Relaxed crystal structures

Ta2B2Bi (Pmmn), relaxed in r2SCAN:
{"group": "Pmmn", "origin": 2, "cell": {"a": 3.253, "b": 3.129, "c": 15.236}, "sites": [["Ta", "2a", 0.25, 0.25, 0.0607], ["Ta", "2b", 0.25, 0.75, 0.2295], ["B", "2a", 0.25, 0.25, 0.8884], ["B", "2b", 0.25, 0.75, 0.827], ["Bi", "2b", 0.25, 0.75, 0.6244]]}

Ta2PbB2 (Pmmn), relaxed in r2SCAN:
{"group": "Pmmn", "origin": 2, "cell": {"a": 3.238, "b": 3.127, "c": 15.315}, "sites": [["Ta", "2a", 0.25, 0.25, 0.0608], ["Ta", "2b", 0.25, 0.75, 0.2271], ["B", "2a", 0.25, 0.25, 0.8888], ["B", "2b", 0.25, 0.75, 0.8265], ["Pb", "2b", 0.25, 0.75, 0.6195]]}

Ta3InB3 (Cmcm), relaxed in r2SCAN:
{"group": "Cmcm", "cell": {"a": 3.236, "b": 36.991, "c": 3.111}, "sites": [["Ta", "4c", 0, 0.0341, 0.25], ["Ta", "4c", 0, 0.4161, 0.25], ["Ta", "4c", 0, 0.6536, 0.25], ["B", "4c", 0, 0.486, 0.25], ["B", "4c", 0, 0.1052, 0.25], ["B", "4c", 0, 0.8693, 0.25], ["In", "4c", 0, 0.789, 0.25]]}

Ta3InB3 (Imma), relaxed in r2SCAN:
{"group": "Imma", "cell": {"a": 3.239, "b": 3.113, "c": 36.677}, "sites": [["Ta", "4e", 0, 0.25, 0.4656], ["Ta", "4e", 0, 0.25, 0.9153], ["Ta", "4e", 0, 0.25, 0.1548], ["B", "4e", 0, 0.25, 0.9859], ["B", "4e", 0, 0.25, 0.3941], ["B", "4e", 0, 0.25, 0.6317], ["In", "4e", 0, 0.25, 0.7127]]}

Ta4InB4 (Cmcm), relaxed in r2SCAN:
{"group": "Cmcm", "cell": {"a": 3.124, "b": 45.335, "c": 3.247}, "sites": [["Ta", "4c", 0, 0.2702, 0.25], ["Ta", "4c", 0, 0.826, 0.25], ["Ta", "4c", 0, 0.6335, 0.25], ["Ta", "4c", 0, 0.0768, 0.25], ["B", "4c", 0, 0.2133, 0.25], ["B", "4c", 0, 0.6905, 0.25], ["B", "4c", 0, 0.8836, 0.25], ["B", "4c", 0, 0.4046, 0.25], ["In", "4c", 0, 0.4697, 0.25]]}

Ta4InB4 (Immm), relaxed in r2SCAN:
{"group": "Immm", "cell": {"a": 3.129, "b": 3.253, "c": 45.434}, "sites": [["Ta", "4i", 0, 0, 0.2298], ["Ta", "4j", 0.5, 0, 0.1743], ["Ta", "4j", 0.5, 0, 0.3662], ["Ta", "4i", 0, 0, 0.4227], ["B", "4i", 0, 0, 0.2866], ["B", "4j", 0.5, 0, 0.3094], ["B", "4j", 0.5, 0, 0.1166], ["B", "4i", 0, 0, 0.0958], ["In", "4i", 0, 0, 0.0314]]}

Ta4SnB4 (Immm), relaxed in r2SCAN:
{"group": "Immm", "cell": {"a": 3.137, "b": 3.264, "c": 45.188}, "sites": [["Ta", "4i", 0, 0, 0.2298], ["Ta", "4j", 0.5, 0, 0.1739], ["Ta", "4j", 0.5, 0, 0.3666], ["Ta", "4i", 0, 0, 0.4234], ["B", "4i", 0, 0, 0.2867], ["B", "4j", 0.5, 0, 0.3096], ["B", "4j", 0.5, 0, 0.1164], ["B", "4i", 0, 0, 0.0953], ["Sn", "4i", 0, 0, 0.0324]]}

Ta3NbPbB4 (Immm), relaxed in r2SCAN:
{"group": "Immm", "cell": {"a": 3.15, "b": 3.27, "c": 46.827}, "sites": [["Ta", "4i", 0, 0, 0.2305], ["Ta", "4j", 0.5, 0, 0.1766], ["Ta", "4j", 0.5, 0, 0.3624], ["Nb", "4i", 0, 0, 0.417], ["B", "4i", 0, 0, 0.2853], ["B", "4j", 0.5, 0, 0.3075], ["B", "4j", 0.5, 0, 0.1211], ["B", "4i", 0, 0, 0.1009], ["Pb", "4i", 0, 0, 0.0356]]}

Ta4B4Sb (Immm), relaxed in r2SCAN:
{"group": "Immm", "cell": {"a": 3.131, "b": 3.261, "c": 48.651}, "sites": [["Ta", "4i", 0, 0, 0.2312], ["Ta", "4j", 0.5, 0, 0.1793], ["Ta", "4j", 0.5, 0, 0.3584], ["Ta", "4i", 0, 0, 0.4114], ["B", "4i", 0, 0, 0.2842], ["B", "4j", 0.5, 0, 0.3054], ["B", "4j", 0.5, 0, 0.1255], ["B", "4i", 0, 0, 0.1064], ["Sb", "4i", 0, 0, 0.0464]]}

Ta6Nb2PbSnB8 (Imm2), relaxed in r2SCAN:
{"group": "Imm2", "cell": {"a": 3.145, "b": 3.269, "c": 45.86}, "sites": [["Ta", "2a", 0, 0, 0.2301], ["Ta", "2a", 0, 0, 0.7699], ["Ta", "2b", 0, 0.5, 0.675], ["Ta", "2b", 0, 0.5, 0.325], ["Ta", "2b", 0, 0.5, 0.1351], ["Ta", "2b", 0, 0.5, 0.8648], ["Nb", "2a", 0, 0, 0.4207], ["Nb", "2a", 0, 0, 0.5791], ["B", "2a", 0, 0, 0.2861], ["B", "2a", 0, 0, 0.7139], ["B", "2a", 0, 0, 0.0979], ["B", "2a", 0, 0, 0.9021], ["B", "2b", 0, 0.5, 0.1912], ["B", "2b", 0, 0.5, 0.8087], ["B", "2b", 0, 0.5, 0.6184], ["B", "2b", 0, 0.5, 0.3816], ["Pb", "2a", 0, 0, 0.031], ["Sn", "2a", 0, 0, 0.9642]]}

HfTa3PbB4 (Immm), relaxed in r2SCAN:
{"group": "Immm", "cell": {"a": 3.156, "b": 3.296, "c": 47.164}, "sites": [["Ta", "4i", 0, 0, 0.2306], ["Ta", "4j", 0.5, 0, 0.1775], ["Ta", "4j", 0.5, 0, 0.3616], ["Hf", "4i", 0, 0, 0.4175], ["B", "4i", 0, 0, 0.2849], ["B", "4j", 0.5, 0, 0.307], ["B", "4j", 0.5, 0, 0.1222], ["B", "4i", 0, 0, 0.1028], ["Pb", "4i", 0, 0, 0.0336]]}

HfTa2WPbB4 (Immm), relaxed in r2SCAN:
{"group": "Immm", "cell": {"a": 3.141, "b": 3.277, "c": 46.894}, "sites": [["W", "4i", 0, 0, 0.2315], ["Ta", "4j", 0.5, 0, 0.1793], ["Ta", "4j", 0.5, 0, 0.3603], ["Hf", "4i", 0, 0, 0.4166], ["B", "4i", 0, 0, 0.2834], ["B", "4j", 0.5, 0, 0.3055], ["B", "4j", 0.5, 0, 0.1234], ["B", "4i", 0, 0, 0.1039], ["Pb", "4i", 0, 0, 0.034]]}

TiTa3PbB4 (Immm), relaxed in r2SCAN:
{"group": "Immm", "cell": {"a": 3.136, "b": 3.271, "c": 46.171}, "sites": [["Ta", "4i", 0, 0, 0.2302], ["Ta", "4j", 0.5, 0, 0.1756], ["Ta", "4j", 0.5, 0, 0.3645], ["Ti", "4i", 0, 0, 0.4183], ["B", "4i", 0, 0, 0.286], ["B", "4j", 0.5, 0, 0.3084], ["B", "4j", 0.5, 0, 0.1187], ["B", "4i", 0, 0, 0.0988], ["Pb", "4i", 0, 0, 0.0353]]}

HfTa2VPbB4 (Immm), relaxed in r2SCAN:
{"group": "Immm", "cell": {"a": 3.11, "b": 3.251, "c": 46.735}, "sites": [["V", "4i", 0, 0, 0.2322], ["Ta", "4j", 0.5, 0, 0.1811], ["Ta", "4j", 0.5, 0, 0.3588], ["Hf", "4i", 0, 0, 0.4159], ["B", "4i", 0, 0, 0.2811], ["B", "4j", 0.5, 0, 0.3028], ["B", "4j", 0.5, 0, 0.1245], ["B", "4i", 0, 0, 0.1051], ["Pb", "4i", 0, 0, 0.034]]}

HfTa3PbB4 (Cmcm), relaxed in r2SCAN:
{"group": "Cmcm", "cell": {"a": 3.148, "b": 47.248, "c": 3.296}, "sites": [["Ta", "4c", 0, 0.2693, 0.25], ["Ta", "4c", 0, 0.8224, 0.25], ["Ta", "4c", 0, 0.6384, 0.25], ["Hf", "4c", 0, 0.0824, 0.25], ["B", "4c", 0, 0.2151, 0.25], ["B", "4c", 0, 0.6931, 0.25], ["B", "4c", 0, 0.8779, 0.25], ["B", "4c", 0, 0.3971, 0.25], ["Pb", "4c", 0, 0.4675, 0.25]]}

HfTa3PbB4 (Imm2), relaxed in r2SCAN:
{"group": "Imm2", "cell": {"a": 3.106, "b": 3.251, "c": 24.156}, "sites": [["Pb", "2a", 0, 0, 0], ["Hf", "2a", 0, 0, 0.6086], ["Ta", "2a", 0, 0, 0.4028], ["Ta", "2b", 0, 0.5, 0.2193], ["Ta", "2b", 0, 0.5, 0.7964], ["B", "2a", 0, 0, 0.1492], ["B", "2a", 0, 0, 0.8676], ["B", "2b", 0, 0.5, 0.687], ["B", "2b", 0, 0.5, 0.3286]]}
